Relaxed structures: P42/mnm MgF2(100) on Pm-3m LaAlO3(110)

3 cells of MgF2(100) on 2 of LaAlO3(110), with [01-1] along [1-10]; the film is strained by +1.8% and −5.0% in the plane and +2.4% along its normal. The learned potential PET-MAD placed the film on the substrate, for up to three pairs of terminations. DFT then relaxed up to 6 Å on each side of the interface, with the rest of the substrate held and the rest of the film rigid, and the same atoms of each slab alone.

The interface (14 Al, 48 F, 14 La, 24 Mg and 42 O atoms), relaxed in r2SCAN+rVV10:
142
Lattice="0 5.3384 0 -7.5497 0 0 0 0 50.4" pbc="T T F"
O -5.662 4.324 6.572
O -1.887 4.324 6.572
O -7.549 2.528 7.473
O -3.774 2.528 7.473
La -3.774 5.275 7.537
La 0.001 5.275 7.537
Al -5.661 2.824 7.646
Al -1.886 2.824 7.646
O -5.661 1.278 8.781
O -1.886 1.278 8.781
O -5.662 3.895 9.098
O -1.887 3.895 9.098
Al -5.661 0.003 10.256
O -3.775 0.019 10.256
Al -1.887 0.003 10.256
O 0 0.019 10.256
La -3.777 2.647 10.282
La -0.002 2.647 10.282
O -5.662 1.38 11.55
O -1.887 1.38 11.55
O -5.66 4.064 11.664
O -1.885 4.064 11.664
La -3.775 0 12.932
La 0 0 12.932
Al -5.662 2.669 12.932
O -3.775 2.669 12.932
Al -1.887 2.669 12.932
O 0 2.669 12.932
O -5.662 1.335 14.267
O -1.887 1.335 14.267
O -5.662 4.004 14.267
O -1.887 4.004 14.267
Al -5.662 0 15.601
O -3.775 0 15.601
Al -1.887 0 15.601
O 0 0 15.601
La -3.775 2.669 15.601
La 0 2.669 15.601
O -5.662 1.335 16.936
O -1.887 1.335 16.936
O -5.662 4.004 16.936
O -1.887 4.004 16.936
La -3.775 0 18.271
La 0 0 18.271
Al -5.662 2.669 18.271
O -3.775 2.669 18.271
Al -1.887 2.669 18.271
O 0 2.669 18.271
O -1.863 4.065 19.55
O -5.706 1.308 19.584
O -5.678 3.979 19.642
O -1.851 1.39 19.676
Al -5.647 0.017 20.942
O -3.773 0.037 20.853
La -0.007 2.655 20.938
Al -1.9 5.328 20.946
La -3.777 2.667 20.95
O -7.549 5.321 21.028
O -2.012 3.91 22.164
O -5.57 1.392 22.258
O -5.544 4.074 22.345
O -1.963 1.23 22.447
O -0.017 2.692 23.353
La -3.762 0.02 23.54
Al -5.668 2.706 23.627
La -7.543 5.238 23.586
Al -1.882 2.782 23.675
O -3.764 2.628 23.797
O -1.772 4.325 24.74
F -5.965 1.234 24.842
O -5.962 3.763 25.1
F -1.405 1.667 25.215
F -3.833 0.269 25.877
Mg -6.99 2.286 26.213
Mg -1.968 0.096 26.432
Mg -4.58 3.892 26.476
F -0.137 0.519 27.098
F -5.29 2.264 27.298
F -2.801 3.854 27.304
F -0.262 3.218 27.724
F -2.637 1.236 27.948
F -5.274 4.881 27.964
Mg -4.503 1.19 28.735
Mg -7.059 4.809 28.728
Mg -1.986 2.918 28.762
F -6.32 1.079 29.617
F -3.772 2.802 29.648
F -1.279 4.606 29.595
F -3.792 0.158 30.246
F -1.251 1.932 30.243
F -6.329 3.729 30.224
Mg -2.004 0.303 31.116
Mg -7.037 2.083 31.116
Mg -4.52 3.862 31.116
F -0.23 0.468 32.006
F -5.263 2.248 32.006
F -2.746 4.027 32.006
F -2.747 1.355 32.576
F -0.231 3.135 32.576
F -5.264 4.914 32.576
Mg -4.522 1.192 33.465
Mg -2.005 2.972 33.465
Mg -7.038 4.751 33.465
F -6.295 1.027 34.356
F -3.778 2.806 34.356
F -1.262 4.586 34.356
F -3.779 0.141 34.925
F -1.262 1.921 34.925
F -6.295 3.7 34.925
Mg -2.004 0.303 35.814
Mg -7.037 2.083 35.814
Mg -4.52 3.862 35.814
F -0.23 0.468 36.704
F -5.263 2.248 36.704
F -2.746 4.027 36.704
F -2.747 1.355 37.274
F -0.231 3.135 37.274
F -5.264 4.914 37.274
Mg -4.522 1.192 38.163
Mg -2.005 2.972 38.163
Mg -7.038 4.751 38.163
F -6.313 1.057 39.032
F -3.796 2.836 39.032
F -1.28 4.616 39.032
F -3.797 0.169 39.667
F -1.281 1.948 39.667
F -6.314 3.728 39.667
Mg -2.003 0.302 40.528
Mg -7.036 2.081 40.528
Mg -4.52 3.861 40.528
F -0.19 0.408 41.369
F -5.223 2.188 41.369
F -2.707 3.967 41.369
F -2.68 1.26 42.097
F -0.164 3.039 42.097
F -5.197 4.819 42.097
Mg -4.554 1.242 42.921
Mg -2.038 3.021 42.921
Mg -7.071 4.8 42.921
F -6.183 0.877 43.865
F -3.666 2.656 43.865
F -1.15 4.436 43.865

The strained slab of P42/mnm MgF2(100) alone (48 F and 24 Mg atoms), relaxed in r2SCAN+rVV10:
72
Lattice="0 5.3384 0 -7.5497 0 0 0 0 32" pbc="T T F"
F -3.675 0 6.791
F -1.159 1.78 6.791
F -6.192 3.559 6.791
Mg -2.039 0.355 7.715
Mg -7.072 2.134 7.715
Mg -4.556 3.914 7.715
F -0.164 0.372 8.541
F -5.197 2.152 8.541
F -2.681 3.931 8.541
F -2.708 1.301 9.267
F -0.192 3.08 9.267
F -5.225 4.859 9.267
Mg -4.519 1.192 10.102
Mg -2.002 2.971 10.103
Mg -7.035 4.751 10.103
F -6.312 1.059 10.97
F -3.796 2.838 10.97
F -1.279 4.618 10.97
F -3.796 0.168 11.604
F -1.279 1.947 11.604
F -6.312 3.726 11.604
Mg -2.006 0.306 12.476
Mg -7.039 2.085 12.476
Mg -4.523 3.865 12.476
F -0.232 0.47 13.365
F -5.265 2.25 13.365
F -2.749 4.029 13.365
F -2.75 1.357 13.936
F -0.233 3.137 13.936
F -5.266 4.916 13.936
Mg -4.524 1.195 14.824
Mg -2.008 2.974 14.824
Mg -7.041 4.753 14.824
F -6.297 1.029 15.716
F -3.781 2.809 15.716
F -1.264 4.588 15.716
F -3.781 0.143 16.285
F -1.265 1.923 16.285
F -6.298 3.702 16.285
Mg -2.006 0.306 17.174
Mg -7.039 2.085 17.174
Mg -4.523 3.865 17.174
F -0.232 0.47 18.064
F -5.265 2.25 18.064
F -2.749 4.029 18.064
F -2.75 1.357 18.634
F -0.233 3.137 18.634
F -5.266 4.916 18.634
Mg -4.524 1.195 19.523
Mg -2.008 2.974 19.523
Mg -7.041 4.753 19.523
F -6.316 1.059 20.392
F -3.799 2.838 20.392
F -1.282 4.618 20.392
F -3.8 0.171 21.027
F -1.283 1.951 21.027
F -6.316 3.73 21.027
Mg -2.006 0.304 21.888
Mg -7.039 2.083 21.888
Mg -4.522 3.863 21.888
F -0.193 0.411 22.729
F -5.226 2.19 22.729
F -2.709 3.97 22.729
F -2.683 1.262 23.457
F -0.166 3.042 23.457
F -5.199 4.821 23.457
Mg -4.557 1.244 24.281
Mg -2.04 3.023 24.281
Mg -7.073 4.803 24.281
F -6.185 0.879 25.224
F -3.669 2.659 25.224
F -1.152 4.438 25.224
